Relaxed structures: amorphous SiO2/HfO2 with an oxide layer of 50% Li and 50% Zr

Each slab has the added oxide between SiO2 below and HfO2 above. Learned potentials melted, quenched and relaxed it. DFT then relaxed only its middle, for up to 12 steps.

A slab (Hf24Li4O106Si24Zr4), relaxed in r2SCAN:
162
Lattice="10.5 0 0 0 10.5 0 0 0 28" pbc="T T F"
O 4.816 9.271 5.102
O 5.303 1.534 5.228
O 2.946 6.941 5.325
O 7.318 10.379 5.313
O 1.127 8.597 5.416
O 5.71 4.229 5.529
Si 5.718 0.02 5.676
O 1.994 0.681 5.745
O 5.503 6.865 5.81
Si 4.252 7.87 5.818
O 0.053 6.23 5.892
O 7.854 5.862 6.028
Si 1.434 7.113 6.011
O 9.991 10.393 6.019
Si 5.011 2.874 6.11
O 3.381 3.003 6.076
O 0.699 2.908 6.186
Si 1.025 9.971 6.244
Si 8.499 0.38 6.325
O 8.59 2.023 6.303
Si 6.28 5.552 6.316
Si 2.096 2.129 6.501
Si 9.253 5.872 6.86
Si 9.8 2.844 7.033
O 5.594 0.103 7.299
O 3.852 8.416 7.285
O 9.397 4.352 7.399
O 1.685 7.072 7.63
O 5.571 2.79 7.655
O 1.512 9.627 7.774
O 8.112 10.235 7.768
O 6.005 5.307 7.917
O 2.183 1.842 8.106
O 9.069 6.907 8.124
Si 2.499 8.381 8.166
O 10.091 1.973 8.369
Si 6.66 10.375 8.481
Si 5.738 3.947 8.794
Si 1.049 2.312 9.204
O 6.36 8.842 9.206
O 4.299 4.235 9.474
O 6.598 0.963 9.597
O 1.657 3.777 9.702
Si 9.442 6.848 9.688
Li 4.693 6.283 9.762
O 2.679 8.356 9.772
O 6.869 3.902 9.953
O 0.487 7.049 10.001
O 8.944 5.453 10.349
O 8.645 8.072 10.327
Si 7.037 8.137 10.491
O 0.721 1.504 10.554
Li 7.779 1.694 10.619
Si 3.063 4.085 10.585
O 6.527 6.503 10.591
Si 1.35 8.172 10.752
Si 7.448 5.135 10.873
O 0.574 9.544 10.972
O 3.299 5.726 11.082
Si 10.446 0.441 11.518
O 3.235 3.055 11.731
O 8.859 0.535 11.75
O 6.874 8.793 11.927
O 1.78 7.53 12.168
Li 2.58 1.531 12.398
O 7.486 4.573 12.377
Si 3.211 6.748 12.363
O 4.251 8.018 12.494
O 0.664 0.845 12.973
Zr 7.606 9.932 13.358
O 2.717 10.03 13.41
O 9.665 3.428 13.493
O 10.079 9.195 13.491
Si 4.203 9.243 13.639
Si 8.525 4.582 13.674
O 9.103 6.099 13.7
O 5.507 10.22 13.67
O 3.218 5.967 13.752
Si 1.087 9.922 13.979
O 8.046 1.104 14.521
Hf 9.849 1.825 14.661
Zr 9.788 7.587 14.778
O 1.262 8.479 14.934
O 7.731 4.24 15.043
O 7.975 8.778 14.99
O 4.059 8.539 15.103
O 0.751 0.349 15.306
Li 6.321 1.537 15.379
Zr 2.57 6.921 15.367
O 0.782 5.987 15.566
O 10.041 2.845 16.351
O 6.141 0.233 16.84
O 5.905 2.908 16.825
O 9.684 8.112 16.784
O 2.594 3.175 16.941
O 2.937 5.68 16.94
Hf 7.632 4.292 17.042
O 5.977 5.472 17.032
O 6.081 8.223 17.023
O 2.665 0.248 17.096
O 9.498 0.158 17.081
Hf 0.819 4.357 17.051
O 2.558 8.246 17.077
Hf 7.809 9.36 17.117
O 9.426 5.301 17.16
Hf 0.89 9.595 17.197
Zr 4.385 9.373 17.262
Hf 4.355 4.14 17.439
O 7.927 2.716 18.335
Hf 6.099 1.511 18.451
Hf 9.59 1.581 18.49
Hf 2.52 1.694 18.476
Hf 6.111 6.848 18.537
Hf 9.597 6.819 18.51
O 0.733 2.784 18.609
Hf 2.571 6.905 18.615
O 7.928 7.989 18.642
O 0.778 8.027 18.731
O 4.325 2.693 18.82
O 0.934 5.457 18.83
O 4.335 7.972 18.792
O 0.844 0.241 18.917
O 4.478 0.163 18.921
O 7.753 0.202 18.939
O 4.324 5.426 19.029
O 7.728 5.46 18.966
O 2.586 1.347 20.616
O 6.082 1.343 20.618
O 9.586 1.342 20.622
O 2.588 6.596 20.624
O 6.084 6.593 20.627
O 9.583 6.592 20.627
O 2.581 4.07 20.819
O 6.082 4.069 20.818
O 9.587 4.065 20.818
O 2.582 9.321 20.822
O 6.085 9.315 20.817
O 9.583 9.317 20.813
Hf 0.833 5.181 21.111
Hf 4.332 5.183 21.112
Hf 7.835 5.182 21.109
Hf 0.832 10.433 21.103
Hf 4.335 10.43 21.104
Hf 7.833 10.431 21.103
Hf 2.583 2.593 22.204
Hf 6.082 2.595 22.202
Hf 9.584 2.596 22.205
Hf 2.583 7.846 22.208
Hf 6.085 7.844 22.209
Hf 9.584 7.848 22.206
O 0.841 1.3 22.577
O 4.335 1.3 22.576
O 7.827 1.303 22.574
O 0.832 3.74 22.637
O 4.329 3.74 22.632
O 7.835 3.742 22.629
O 4.334 6.55 22.586
O 0.84 6.553 22.58
O 7.835 6.552 22.582
O 0.829 8.993 22.631
O 4.335 8.99 22.63
O 7.834 8.994 22.63

A slab (Hf24Li4O106Si24Zr4), relaxed in r2SCAN:
162
Lattice="10.5 0 0 0 10.5 0 0 0 28" pbc="T T F"
O 3.835 1.949 5.073
O 5.42 7.312 5.072
O 7.179 9.641 5.234
O 4.566 9.791 5.155
O 4.214 4.76 5.32
O 2.009 0.063 5.507
O 2.869 7.014 5.611
O 0.617 8.298 5.564
Si 5.799 8.831 5.638
O 9.753 10.49 5.565
Si 3.579 0.453 5.716
O 0.619 5.64 5.699
Si 4.319 6.324 5.815
O 7.817 1.751 5.923
Si 3.627 3.347 5.919
Si 8.202 0.136 6.045
O 2.006 3.444 6.097
Si 0.658 9.84 6.061
O 9.778 3.491 6.207
Si 1.352 7.005 6.159
Si 0.667 4.243 6.529
Si 8.435 2.931 6.907
O 5.976 8.555 7.231
O 3.978 0.544 7.294
O 4.425 3.103 7.315
O 7.401 4.099 7.43
O 4.625 6.351 7.418
O 8.092 10.269 7.64
O 0.725 9.852 7.67
O 1.272 7.04 7.793
O 0.771 4.534 8.128
Si 4.677 1.736 8.153
Si 5.634 7.336 8.244
O 8.822 2.155 8.274
O 6.238 1.427 8.477
Si 7.788 0.97 8.688
O 6.863 6.361 8.694
Si 7.254 4.802 8.877
Si 1.359 5.844 8.927
O 9.589 7.993 9.041
Si 0.365 9.104 9.119
O 8.729 5.142 9.423
O 5.1 8.13 9.502
O 4.217 2.263 9.665
O 2.699 6.119 9.808
O 6.349 3.926 9.882
Si 9.304 6.603 9.866
O 1.616 8.496 9.981
O 0.299 6.043 10.135
O 10.343 10.316 10.052
O 7.858 0.508 10.201
Si 5.179 3.101 10.702
Si 2.377 7.358 10.919
Si 5.087 8.608 11.037
Si 9.163 0.166 11.091
O 4.946 10.204 11.145
O 8.716 6.897 11.338
O 3.734 7.934 11.579
O 4.466 4.194 11.659
O 5.852 2.056 11.791
O 6.422 8.076 11.776
O 9.543 1.521 11.876
O 8.748 9.406 12.004
Li 10.41 5.987 12.139
O 1.542 6.893 12.204
Si 7.96 8.026 12.278
Si 4.962 0.762 12.392
O 3.468 1.245 12.79
Li 7.266 3.212 13.171
Si 4.722 4.588 13.249
Si 9.884 1.775 13.451
O 6.317 4.97 13.506
O 5.759 0.04 13.605
O 3.794 5.832 13.588
O 0.786 2.596 13.734
O 0.141 5.401 13.828
O 8.123 7.494 13.774
O 9.854 0.296 14.062
O 8.872 2.871 14.092
O 4.504 3.29 14.196
Zr 1.914 6.274 14.158
Zr 2.715 2.175 14.45
Hf 6.957 6.277 14.888
O 1.5 8.08 14.861
O 5.609 7.693 14.998
O 2.162 4.301 15.102
Hf 10.36 4.047 15.22
Hf 5.164 9.582 15.297
Zr 0.361 9.66 15.346
O 1.582 0.726 15.467
O 4.013 0.757 15.47
Li 5.149 2.307 15.637
O 8.533 5.056 15.709
O 6.256 5.57 16.75
O 0.674 5.666 16.71
O 9.29 9.852 16.679
O 6.47 9.971 16.71
O 0.839 2.993 16.788
O 8.916 2.474 16.923
O 6.372 2.455 17.008
O 3.457 2.579 16.975
O 3.946 9.233 17.089
Hf 2.688 0.494 17.233
O 1.299 9.437 17.209
Hf 7.661 4.101 17.298
Zr 2.432 4.419 17.271
O 3.479 6.245 17.32
Hf 7.958 0.78 17.351
Li 2.454 7.854 17.365
Hf 5.121 5.934 18.41
O 9.197 7.685 18.378
Hf 10.41 2.545 18.496
Hf 4.97 2.558 18.542
Hf 10.385 6.117 18.525
Hf 10.291 9.331 18.534
Hf 5.375 9.616 18.498
O 9.177 4.412 18.571
O 4.093 0.727 18.73
O 9.284 0.723 18.83
O 1.364 1.016 18.829
O 3.949 4.253 18.773
O 5.997 7.743 18.894
O 6.638 0.704 18.975
O 6.448 4.246 18.973
O 1.236 4.274 18.993
O 1.213 7.682 19.02
O 0.069 2.509 20.631
O 5.315 2.525 20.63
O 0.073 6.012 20.632
O 5.318 6.015 20.63
O 0.066 9.518 20.625
O 5.317 9.512 20.623
O 2.594 2.519 20.829
O 7.843 2.518 20.824
O 2.596 6.016 20.826
O 7.848 6.013 20.819
O 2.594 9.517 20.818
O 7.84 9.514 20.829
Hf 1.478 0.766 21.111
Hf 6.731 0.767 21.111
Hf 1.481 4.267 21.117
Hf 6.727 4.267 21.114
Hf 1.481 7.767 21.109
Hf 6.73 7.762 21.111
Hf 4.064 2.518 22.215
Hf 9.315 2.514 22.213
Hf 4.066 6.017 22.215
Hf 9.314 6.012 22.212
Hf 4.064 9.516 22.206
Hf 9.317 9.513 22.21
O 0.108 0.762 22.585
O 2.917 0.765 22.637
O 5.357 0.768 22.578
O 8.168 0.767 22.638
O 0.107 4.262 22.587
O 2.917 4.27 22.646
O 5.358 4.269 22.589
O 8.166 4.267 22.641
O 0.108 7.769 22.579
O 2.917 7.77 22.636
O 5.358 7.767 22.582
O 8.168 7.76 22.638

A slab (Hf24Li4O106Si24Zr4), relaxed in r2SCAN:
162
Lattice="10.5 0 0 0 10.5 0 0 0 28" pbc="T T F"
O 3.696 0.195 5.251
O 1.957 2.213 5.289
O 0.95 10.071 5.338
O 6.264 9.827 5.451
O 7.103 7.134 5.624
O 8.821 9.131 5.634
Si 2.177 0.62 5.711
O 6.562 4.452 5.719
O 9.173 5.46 5.715
O 1.336 4.87 5.805
O 0.394 7.495 5.966
Si 5.102 0.3 6.107
O 3.919 3.954 6.064
Si 7.304 8.705 6.079
Si 10.387 9.056 6.122
O 5.554 1.892 6.227
Si 2.313 3.588 6.155
Si 7.601 5.665 6.161
Si 0.138 5.901 6.316
Si 5.445 3.518 6.521
O 2.238 0.575 7.319
O 4.855 10.169 7.592
O 2.057 3.175 7.702
O 6.982 8.707 7.693
O 10.259 9.547 7.665
O 7.612 5.646 7.784
O 0.058 5.784 7.93
O 5.776 3.847 8.111
Si 1.889 1.726 8.387
O 4.657 7.613 8.497
Si 5.565 8.991 8.457
O 2.089 7.147 8.716
O 0.335 1.472 8.783
Si 6.919 4.729 8.915
Si 10.296 10.442 8.993
Si 0.762 6.391 9.218
O 2.979 1.815 9.502
Si 3.423 7.49 9.551
O 8.043 3.892 9.73
Li 6.583 0.977 9.906
O 10.307 7.505 9.881
O 6.06 9.519 9.899
O 1.064 10 9.97
O 9.022 10.296 9.974
O 5.921 5.207 10.168
O 1.014 5.177 10.282
O 3.369 8.94 10.261
O 3.595 6.218 10.511
O 7.805 7.654 10.646
O 5.315 1.646 10.772
Si 3.82 1.962 10.87
O 7.972 1.699 11.099
Si 4.548 5.034 11.053
Si 2.265 9.867 11.051
Si 8.246 3.279 11.238
Si 9.324 7.392 11.154
Si 6.733 8.744 11.163
O 3.741 3.623 11.253
Si 8.701 0.322 11.521
O 9.91 3.293 11.504
Si 0.129 4.788 11.574
O 9.399 5.831 11.612
O 2.892 0.789 11.67
O 5.564 7.987 11.947
O 7.483 9.876 12.046
O 1.8 9.022 12.327
O 9.691 8.322 12.386
O 7.526 3.903 12.494
O 9.88 0.591 12.602
O 4.759 5.52 12.639
O 0.911 4.559 12.96
Si 5.496 6.922 13.169
Zr 0.331 2.486 13.663
O 6.95 6.572 13.704
Zr 0.432 9.471 13.718
Li 8.635 7.535 13.842
O 3.946 2.109 14.022
O 1.298 0.77 14.329
O 4.574 7.642 14.269
Zr 7.646 4.7 14.407
O 9.346 5.892 14.414
Zr 3.847 4.04 14.472
O 2.423 6.222 14.615
O 9.344 3.109 14.693
O 1.658 3.433 14.932
O 5.71 4.216 14.853
Hf 3.311 0.49 14.98
O 9.571 8.779 14.979
O 2.285 8.896 14.989
Hf 0.585 5.412 15.073
Si 3.203 7.547 15.153
O 4.59 9.943 16.119
O 7.822 4.56 16.444
O 3.506 4.391 16.462
O 3.238 1.599 16.573
O 0.299 6.867 16.582
O 7.169 7.088 16.722
O 3.801 7.282 16.666
O 7.348 1.972 16.795
O 0.257 4.371 16.782
Hf 8.997 8.168 16.814
O 0.29 1.832 16.87
Li 5.81 3.24 16.99
Hf 9.034 3.006 17.113
Hf 1.953 3.142 17.118
O 7.46 9.558 17.114
Hf 5.66 8.466 17.167
Li 1.506 8.332 17.532
O 10.107 9.393 17.807
O 2.186 9.93 18.098
O 5.533 4.695 18.211
Hf 7.3 5.622 18.214
Hf 3.787 5.741 18.231
Hf 3.82 0.52 18.298
Hf 7.101 0.695 18.279
Hf 0.479 0.505 18.369
Hf 0.308 5.757 18.369
O 9 4.395 18.63
O 2.074 4.556 18.552
O 5.425 9.81 18.613
O 9.001 1.58 18.746
O 5.442 1.854 18.704
O 9.038 7.018 18.656
O 5.44 7.152 18.734
O 2.105 1.901 18.805
O 1.96 7.027 18.786
O 0.258 0.664 20.416
O 3.755 0.665 20.414
O 7.26 0.665 20.415
O 0.26 5.914 20.413
O 3.763 5.916 20.415
O 7.264 5.915 20.411
O 0.263 3.193 20.613
O 3.763 3.192 20.615
O 7.265 3.193 20.612
O 0.263 8.442 20.609
O 3.762 8.444 20.609
O 7.261 8.443 20.606
Hf 2.012 2.081 20.9
Hf 5.515 2.082 20.899
Hf 9.013 2.08 20.901
Hf 2.013 7.332 20.896
Hf 5.511 7.331 20.894
Hf 9.012 7.331 20.894
Hf 0.263 4.666 22.001
Hf 3.764 4.666 22.001
Hf 7.265 4.67 21.999
Hf 0.26 9.917 21.999
Hf 3.761 9.918 21.999
Hf 7.261 9.915 21.998
O 2.009 0.712 22.373
O 5.509 0.713 22.371
O 9.01 0.713 22.375
O 2.012 3.52 22.428
O 5.516 3.523 22.425
O 9.013 3.524 22.425
O 2.013 5.962 22.369
O 5.515 5.963 22.368
O 9.012 5.966 22.372
O 2.011 8.771 22.421
O 5.512 8.771 22.422
O 9.009 8.772 22.418

A slab (Hf24Li4O106Si24Zr4), relaxed in r2SCAN:
162
Lattice="10.5 0 0 0 10.5 0 0 0 28" pbc="T T F"
O 8.274 3.358 5.078
O 6.327 1.685 5.159
O 5.627 4.313 5.393
O 10.084 5.055 5.487
O 4.597 10.316 5.519
O 1.891 0.118 5.618
Si 6.782 3.162 5.649
O 0.167 2.249 5.792
Si 9.652 3.538 5.934
O 1.067 7.062 5.94
O 9.786 10.264 5.919
O 9.02 7.674 5.959
O 7.184 9.766 6.021
Si 5.993 0.391 6.087
O 3.303 5.57 6.234
O 3.271 8.268 6.159
Si 3.222 9.884 6.239
Si 0.534 0.724 6.321
Si 10.114 6.482 6.297
Si 8.67 9.215 6.45
Si 4.653 4.762 6.659
Si 2.508 6.942 6.651
O 6.888 3.154 7.278
O 4.352 3.371 7.495
O 9.363 3.619 7.517
O 5.704 0.952 7.611
O 5.41 5.811 7.625
O 3.261 10.345 7.791
O 9.987 6.098 7.889
O 0.81 0.624 7.951
Si 5.638 2.513 8.084
O 8.748 9.251 8.071
O 2.224 7.022 8.244
Si 9.175 4.836 8.556
O 6.569 7.898 8.569
Si 2.168 0.381 8.841
O 7.698 5.417 8.82
Si 6.348 6.304 8.825
Li 3.033 3.41 8.878
O 1.797 4.583 9.241
Si 7.868 8.694 9.333
Si 1.735 6.133 9.523
O 3.025 1.619 9.573
O 5.55 3.054 9.566
O 9.636 4.202 9.961
O 1.711 9.865 9.977
O 0.369 6.698 10.172
O 5.59 6.134 10.257
O 7.639 9.991 10.291
O 8.51 7.598 10.364
Li 3.166 8.657 10.364
O 2.771 6.642 10.741
O 7.33 1.958 10.913
O 9.823 1.086 11.098
Si 6.022 2.831 11.1
Si 3.356 1.362 11.222
Si 9.884 7.375 11.234
Si 8.239 0.655 11.282
Zr 0.225 3.217 11.262
O 3.529 10.315 11.602
O 4.659 2.186 11.722
O 1.881 1.793 11.797
O 6.386 4.219 11.842
Si 5.577 5.633 11.801
O 10.421 8.777 11.768
O 1.601 4.489 11.957
Si 2.605 5.719 12.11
Zr 1.15 10.254 12.085
O 4.118 5.262 12.388
O 9.834 6.453 12.603
O 6.144 6.808 12.747
O 9.555 3.284 12.805
O 7.927 0.492 12.872
O 1.961 6.652 13.271
Li 3.962 9.671 13.298
O 10.491 0.378 13.669
Si 0.439 6.469 13.838
O 2.204 9.839 13.823
Hf 9.137 1.774 13.931
O 5.766 9.241 13.883
Si 5.899 7.631 14.133
O 0.238 5.097 14.714
O 0.173 7.654 14.89
O 4.553 7.236 14.955
O 7.24 7.237 15.03
Zr 6.136 0.314 15.215
O 4.683 1.614 15.201
O 7.585 1.908 15.192
Zr 1.178 0.139 15.334
Li 8.701 5.857 15.265
O 0.096 2.161 15.444
Hf 0.444 3.898 16.286
O 7.413 9.503 16.362
O 4.876 9.684 16.529
O 10.217 9.848 16.533
O 2.428 1.037 16.631
Si 7.403 7.9 16.563
O 8.924 4.368 16.672
O 2.191 8.824 16.717
O 2.433 3.746 16.754
Hf 4.054 7.886 16.783
O 5.736 4.014 16.928
Hf 0.338 7.882 16.893
Hf 4.07 2.305 17.029
O 8.823 7.204 17.049
Hf 7.471 2.819 17.055
O 6.055 1.356 17.342
O 6.044 7.322 17.301
O 0.833 5.993 17.389
O 8.662 1.556 17.892
O 3.807 6.239 18.017
Hf 2.331 4.883 18.448
Hf 5.716 5.34 18.446
Hf 5.706 10.144 18.402
Hf 2.292 10.341 18.397
Hf 9.441 10.4 18.412
Hf 9.028 5.329 18.529
O 3.966 0.995 18.62
O 0.436 3.966 18.72
O 0.661 0.821 18.778
O 0.453 8.684 18.825
O 4.041 8.894 18.827
O 4.024 3.76 18.876
O 7.548 3.812 18.871
O 7.532 9.349 18.919
O 7.429 6.251 19.002
O 2.26 4.875 20.525
O 5.762 4.88 20.527
O 9.253 4.88 20.527
O 2.26 10.124 20.52
O 5.761 10.128 20.522
O 9.252 10.129 20.522
O 2.264 2.349 20.716
O 5.765 2.351 20.722
O 9.263 2.353 20.72
O 2.263 7.598 20.718
O 5.763 7.601 20.722
O 9.262 7.601 20.72
Hf 0.514 3.464 21.008
Hf 4.014 3.465 21.007
Hf 7.513 3.469 21.011
Hf 0.513 8.713 21.004
Hf 4.015 8.714 21.005
Hf 7.513 8.718 21.008
Hf 2.263 0.877 22.103
Hf 5.764 0.878 22.107
Hf 9.262 0.879 22.106
Hf 2.263 6.128 22.108
Hf 5.764 6.129 22.112
Hf 9.262 6.13 22.111
O 0.515 2.025 22.533
O 4.013 2.024 22.534
O 7.514 2.026 22.534
O 0.512 4.834 22.479
O 4.013 4.833 22.481
O 7.511 4.836 22.489
O 0.514 7.276 22.534
O 4.012 7.276 22.535
O 7.514 7.277 22.536
O 0.511 10.083 22.473
O 4.012 10.083 22.476
O 7.511 10.085 22.483

A slab (Hf24Li4O106Si24Zr4), relaxed in r2SCAN:
162
Lattice="10.5 0 0 0 10.5 0 0 0 29" pbc="T T F"
O 10.432 10.447 5.379
O 2.629 0.649 5.48
O 0.204 5.222 5.477
O 7.85 9.579 5.503
O 2.8 4.302 5.597
O 0.784 2.546 5.658
O 5.471 4.987 5.709
O 8.093 5.905 5.668
O 9.876 7.841 5.831
O 6.049 7.687 5.862
O 5.212 10.276 5.876
Si 1.084 0.961 5.961
Si 1.238 4.073 6.058
Si 9.383 9.387 6.072
O 4.524 2.376 6.192
Si 6.55 6.152 6.175
Si 9.622 6.257 6.178
Si 4.026 0.804 6.349
Si 4.257 4.004 6.292
Si 6.425 9.243 6.26
O 1.032 0.646 7.548
O 1.184 4.244 7.67
O 9.28 9.691 7.677
O 4.113 4.438 7.849
O 6.723 6.075 7.77
O 9.85 6.064 7.796
O 3.598 0.367 7.882
O 6.734 9.429 7.862
Si 8.024 10.09 8.626
Si 2.177 0.593 8.671
O 7.815 1.216 8.716
Si 0.467 5.274 8.69
Li 2.992 7.61 8.85
O 4.782 7.657 8.861
O 5.628 2.714 8.996
Si 5.923 6.581 9.088
Si 4.668 3.987 9.297
O 1.439 6.439 9.357
O 2.058 9.635 9.41
Li 5.243 9.351 9.606
O 2.085 1.748 9.726
Si 6.854 1.971 9.845
O 5.422 5.252 9.89
O 10.285 4.54 9.96
O 7.11 7.043 10.089
O 8.269 9.478 10.087
O 3.434 3.777 10.307
O 6.261 0.789 10.787
O 7.647 3.042 10.799
O 10.354 8.071 10.786
Si 1.109 7.079 10.873
Si 2.545 2.635 10.996
Si 2.577 9.512 10.965
O 4.092 9.992 11.038
O 2.446 7.91 11.248
Si 9.048 8.861 11.378
Si 0.182 4.427 11.557
O 1.251 3.236 11.689
Si 6.969 6.82 11.682
O 0.91 5.86 11.895
O 1.616 10.397 11.875
O 5.523 7.479 12.073
O 3.314 1.863 12.166
O 5.527 2.964 12.213
Si 6.987 3.658 12.197
O 7.038 5.29 12.184
O 8.192 7.754 12.215
Hf 4.991 0.857 12.35
O 9.412 10.049 12.401
O 9.571 4.125 12.628
Zr 0.524 0.079 13.455
Li 4.105 3.195 13.531
Si 5.008 7.899 13.546
O 7.535 3.181 13.684
O 4.56 9.485 13.671
O 0.827 8.622 13.982
O 3.814 6.939 14.095
O 5.182 1.42 14.397
O 0.135 1.9 14.355
O 6.373 7.743 14.397
Li 2.67 8.499 14.417
O 2.429 3.691 14.628
Zr 9.385 3.744 14.637
O 2.355 0.472 14.714
O 9.821 5.691 14.871
O 5.003 4.321 15.024
Hf 3.315 5.304 15.29
Hf 10.466 7.5 15.296
Zr 6.382 2.913 15.501
O 8.716 8.481 15.487
Hf 4.178 0.1 15.688
Hf 1.689 2.147 15.725
Si 7.158 8.204 15.7
O 8.076 1.684 15.789
O 7.856 4.308 15.998
O 1.562 6.398 16.099
O 3.375 8.819 16.142
O 0.279 3.496 16.496
O 6.38 9.465 16.457
O 6.908 7.055 16.813
O 3.241 1.431 16.938
O 0.701 8.783 16.884
O 5.763 1.541 17.076
O 0.362 1.069 17.233
O 3.077 4.742 17.218
Hf 7.71 0.645 17.402
Hf 1.079 5.197 17.748
Zr 7.674 5.341 17.739
Si 0.207 10.026 17.823
O 5.993 4.343 17.885
Hf 2.646 8.405 17.948
O 9.15 9.896 18.147
O 9.57 4.803 18.224
O 4.278 7.07 18.258
Hf 10.134 2.66 18.394
Hf 5.854 8.298 18.399
O 4.11 9.787 18.421
O 8.258 2.143 18.589
Hf 4.607 1.274 18.697
Hf 4.357 4.872 18.818
O 1.64 6.76 18.837
O 1.385 3.504 18.917
O 1.429 9.937 18.918
O 6.505 10.325 18.96
O 7.174 6.862 19.16
O 3.94 3.03 19.257
O 5.487 8.447 20.428
O 0.164 1.578 20.5
O 5.388 5.26 20.536
O 5.552 1.517 20.736
O 0.334 5.017 20.682
O 2.818 5.021 20.738
O 0.299 8.424 20.731
O 2.74 8.483 20.679
O 2.757 1.365 20.824
Hf 1.917 3.229 20.966
O 8.012 4.721 21.028
Hf 1.711 6.683 20.984
Hf 1.629 10.179 21.048
Hf 6.744 10.178 20.972
Hf 6.953 6.548 21.155
O 7.988 8.573 21.199
O 8.063 1.089 21.624
Hf 6.865 3.026 22.114
Hf 4.227 8.456 22.093
Hf 9.591 4.907 22.212
Hf 4.347 5.157 22.247
Hf 9.649 8.248 22.25
Hf 4.279 1.27 22.346
Hf 9.824 1.57 22.345
O 3.503 3.234 22.416
O 0.588 3.233 22.491
O 5.576 6.986 22.529
O 5.522 9.993 22.541
O 0.397 6.659 22.554
O 3.084 6.774 22.582
O 8.457 6.599 22.672
O 2.973 10.116 22.655
O 10.496 10.144 22.698
O 6.035 4.512 23.033
O 8.675 3.179 23.054
O 5.805 1.96 23.353

A slab (Hf24Li4O106Si24Zr4), relaxed in r2SCAN:
162
Lattice="10.5 0 0 0 10.5 0 0 0 28" pbc="T T F"
O 8.019 7.15 5.138
O 6.321 9.27 5.244
O 5.318 6.712 5.39
O 4.869 4.063 5.531
O 8.17 0.663 5.594
Si 6.573 7.713 5.716
O 5.598 1.404 5.766
O 0.346 6.641 5.786
O 3.066 2.214 5.944
Si 6.651 0.181 6.031
O 2.818 5.676 6.037
Si 4.449 5.534 6.131
O 0.367 1.914 6.182
Si 9.285 6.987 6.177
Si 4.62 2.615 6.263
O 8.524 3.012 6.363
Si 9.27 1.555 6.459
O 1.88 10.378 6.509
Si 1.857 1.486 6.741
Si 1.638 6.504 6.787
O 9.398 8.479 6.829
O 8.886 5.684 7.059
O 2.342 7.92 7.107
O 6.735 7.722 7.336
Si 8.494 4.187 7.476
O 6.513 10.289 7.629
O 4.791 5.529 7.726
Si 1.972 9.331 7.742
O 9.37 0.597 7.782
O 4.869 2.918 7.865
Si 9.541 9.507 8.085
O 7.057 4.287 8.176
O 2.27 1.735 8.329
O 1.124 5.967 8.254
Si 6.81 8.898 8.446
O 9.59 3.572 8.504
Si 5.484 4.293 8.521
O 0.569 9.319 8.579
O 3.149 9.835 8.734
O 8.35 8.985 9.06
Li 10.14 6.292 9.173
Li 2.502 4.992 9.281
Si 3.087 0.815 9.445
O 5.803 8.844 9.682
O 4.658 0.841 9.867
O 5.114 4.491 10.027
Si 9.571 3.573 10.117
O 2.823 3.657 10.647
O 9.43 5.177 10.601
O 8.274 2.846 10.7
Si 5.141 9.964 10.67
O 2.212 1.065 10.845
O 0.335 2.894 10.814
Si 1.836 2.615 11.339
O 3.855 9.346 11.396
O 6.251 10.375 11.784
Zr 4.552 3.937 11.909
O 6.559 4.297 12.086
Si 7.727 3.262 12.18
Si 9.479 5.509 12.234
O 4.867 2.014 12.328
O 0.523 5.638 12.545
O 8.441 6.64 12.713
O 3.502 5.68 12.791
Si 6.077 1.083 12.863
O 2.12 2.825 12.934
O 7.481 1.898 12.963
O 8.978 4.083 12.982
Zr 2.639 9.66 12.957
O 1.458 8.153 13.296
O 5.83 6.607 13.699
Hf 1.769 6.365 13.911
O 1.636 0.562 13.99
Si 7.418 6.886 14.004
O 4.907 4.113 14.119
Si 4.577 5.665 14.084
O 3.856 9.097 14.328
O 5.774 0.641 14.368
Si 1.835 2.112 14.433
O 7.371 8.42 14.457
O 0.532 2.917 14.996
Li 5.098 2.571 15.163
O 7.875 5.861 15.192
O 3.584 6.282 15.212
Zr 5.708 9.314 15.25
Zr 9.391 4.093 15.252
O 0.435 5.946 15.312
O 3.092 2.141 15.479
O 8.207 2.725 15.872
Li 2.625 9.345 15.854
O 5.668 7.68 16.762
O 4.319 9.967 16.793
O 6.821 10.089 16.801
O 2.157 7.759 16.991
O 5.58 2.111 17.121
O 9.308 4.983 17.107
O 5.62 5.173 17.147
O 1.718 10.498 17.141
O 9.551 0.035 17.183
O 2.207 5.22 17.24
O 9.163 7.553 17.164
Hf 3.582 1.315 17.345
Hf 7.694 1.34 17.33
Hf 0.465 6.503 17.344
Hf 7.368 6.512 17.297
Hf 3.914 6.494 17.359
Si 0.398 0.975 17.81
O 1.607 2.21 17.921
O 9.726 2.196 18.073
Hf 5.644 9.299 18.453
Hf 5.616 3.767 18.577
Hf 2.204 9.096 18.647
Hf 9.099 9.071 18.596
Hf 2.228 3.971 18.742
O 7.274 8.018 18.723
O 3.869 2.785 18.785
O 7.37 2.78 18.793
Hf 9.047 3.925 18.783
O 3.991 7.993 18.767
O 0.441 8.016 18.852
O 7.465 5.32 19.032
O 3.847 0.081 19.121
O 7.462 0.074 19.116
O 0.39 5.092 19.101
O 3.921 5.28 19.118
O 0.45 0.085 19.212
O 2.162 4.124 20.787
O 5.658 4.125 20.79
O 9.167 4.127 20.79
O 2.158 9.375 20.782
O 5.667 9.376 20.783
O 9.162 9.377 20.783
O 2.166 1.403 20.971
O 5.661 1.404 20.976
O 9.163 1.403 20.976
O 2.163 6.649 20.98
O 5.662 6.651 20.978
O 9.161 6.652 20.978
Hf 0.414 0.284 21.263
Hf 3.912 0.285 21.261
Hf 7.412 0.286 21.264
Hf 0.412 5.533 21.273
Hf 3.912 5.532 21.273
Hf 7.411 5.535 21.27
Hf 2.165 2.868 22.369
Hf 5.661 2.868 22.371
Hf 9.165 2.868 22.369
Hf 2.162 8.119 22.367
Hf 5.663 8.12 22.367
Hf 9.162 8.123 22.367
O 0.417 4.161 22.747
O 3.908 4.159 22.746
O 7.412 4.162 22.741
O 0.411 9.413 22.738
O 3.91 9.409 22.729
O 7.414 9.415 22.739
O 0.416 1.719 22.789
O 3.912 1.715 22.796
O 7.412 1.721 22.792
O 0.41 6.971 22.795
O 3.914 6.969 22.799
O 7.411 6.972 22.796
